Relaxed surfaces of CuSe (F-43m)

Miller indices refer to the conventional cell with roughly a = 5.5 Å. A slab's termination, or an adsorbate's site, needn't be the most stable one. Unless it was free, the lattice is the bulk crystal's, which may come from another functional.

A (111) slab (5 Cu and 5 Se atoms), relaxed in r2SCAN with the first 2 atoms held:
10
Lattice="3.8468 0 0 -1.9234 3.3315 0 0 0 27.4889" pbc="T T F"
Se 0 2.221 13.352
Cu 1.923 1.11 14.137
Se 1.923 1.11 7.167
Cu 0 0 7.849
Se 0 0 10.226
Cu 0 2.221 11.007
Se 1.923 1.11 16.484
Cu 0 0 17.427
Cu 0 2.221 19.009
Se 0 0 19.824

A (211) slab (14 Cu and 14 Se atoms), relaxed in r2SCAN with the first 14 atoms held:
28
Lattice="3.8468 0 0 0 9.4228 0 0 0 29.6868" pbc="T T F"
Cu 1.923 0 11.512
Se 1.923 7.067 11.512
Se 0 3.926 12.622
Cu 0 6.282 12.622
Se 1.923 0.785 13.733
Cu 1.923 3.141 13.733
Cu 0 0 14.843
Se 0 7.067 14.843
Se 1.923 3.926 15.954
Cu 1.923 6.282 15.954
Se 0 0.785 17.064
Cu 0 3.141 17.064
Cu 1.923 0 18.175
Se 1.923 7.067 18.175
Se 1.923 1.824 7.578
Se 0 7.609 7.987
Cu 0 0.506 8.192
Se 1.923 3.675 9.054
Cu 1.923 7.129 9.179
Cu 0 3.221 10.387
Se 0 0.839 10.559
Cu 1.923 2.695 18.753
Se 0 3.941 19.34
Cu 0 6.308 19.419
Se 1.923 1.062 20.507
Cu 1.923 7.754 20.585
Cu 0 9.251 20.815
Se 0 7.061 21.734

A (311) slab (20 Cu and 20 Se atoms), relaxed in r2SCAN with the first 16 atoms held:
40
Lattice="6.6629 0 0 2.221 7.3661 0 0 0 29.3127" pbc="T T F"
Cu 4.442 0.67 11.991
Cu 5.552 4.353 11.991
Se 2.221 1.339 12.401
Se 3.331 5.022 12.401
Cu 2.221 3.348 13.631
Cu 3.331 7.031 13.631
Se 5.552 0.335 14.041
Se 6.663 4.018 14.041
Cu 5.552 2.344 15.271
Cu 6.663 6.027 15.271
Se 3.331 3.013 15.682
Se 4.442 6.696 15.682
Cu 2.221 1.339 16.912
Cu 3.331 5.022 16.912
Se 6.663 2.009 17.322
Se 7.773 5.692 17.322
Se 4.453 0.664 7.145
Se 5.599 4.341 7.151
Cu 4.49 2.667 8.358
Cu 5.589 6.346 8.36
Cu 5.655 0.298 9.075
Se 2.348 3.318 9.095
Cu 6.761 3.987 9.11
Se 3.459 6.999 9.118
Cu 1.2 1.662 10.314
Cu 2.3 5.333 10.318
Se 5.549 2.339 10.637
Se 6.661 6.031 10.639
Cu 5.63 0.319 18.618
Cu 6.718 3.992 18.65
Se 3.37 0.996 18.876
Se 4.431 4.598 18.995
Cu 4.601 6.611 20.2
Cu 3.437 2.9 20.332
Cu 7.112 5.907 20.465
Se 2.392 7.305 20.609
Se 1.177 3.645 20.731
Cu 6.142 2.144 21.106
Se 5.838 6.893 22.213
Se 4.193 1.83 22.326

A (210) slab (26 Cu and 26 Se atoms), relaxed in r2SCAN with the first 26 atoms held:
52
Lattice="6.6629 0 0 -2.221 9.9325 0 0 0 29.9542" pbc="T T F"
Cu 4.442 0.993 11.328
Cu 0 5.959 11.328
Se 3.331 2.98 11.936
Se -1.11 7.946 11.936
Cu 1.11 2.483 12.544
Cu 3.331 7.449 12.544
Se 0 4.47 13.152
Se 2.221 9.436 13.152
Cu 4.442 3.973 13.761
Cu 0 8.939 13.761
Se 1.11 0.993 14.369
Se 3.331 5.959 14.369
Cu 5.552 0.497 14.977
Cu 1.11 5.463 14.977
Se 4.442 2.483 15.585
Se 0 7.449 15.585
Cu 2.221 1.986 16.194
Cu 4.442 6.953 16.194
Se 1.11 3.973 16.802
Se 3.331 8.939 16.802
Cu 5.552 3.476 17.41
Cu 1.11 8.443 17.41
Se 2.221 0.497 18.018
Se 4.442 5.463 18.018
Cu 0 0 18.627
Cu 2.221 4.966 18.627
Se 5.775 1.328 7.208
Se 4.294 9.056 7.9
Cu 3.768 1.838 8.237
Se 2.228 3.483 8.181
Cu 0.071 2.8 8.799
Se -0.98 4.868 9.428
Cu 2.699 8.264 9.36
Se 1.027 9.885 9.537
Cu 3.419 4.355 9.987
Cu 4.561 6.829 10.016
Cu -1.258 9.338 9.995
Se 2.233 6.409 10.664
Se 0.015 1.476 10.771
Se 0.996 6.94 19.168
Se 5.593 2.033 19.297
Cu 3.366 1.531 19.913
Cu -1.207 6.26 20.007
Se 4.193 8.304 20.422
Cu -0.005 3.694 20.499
Cu -0.523 9.563 20.489
Se 2.359 3.602 20.568
Cu 2.942 5.928 20.827
Cu 1.862 8.177 21.124
Se 3.353 0.286 21.905
Se -0.506 5.345 22.085
Se 1.525 6.417 22.702
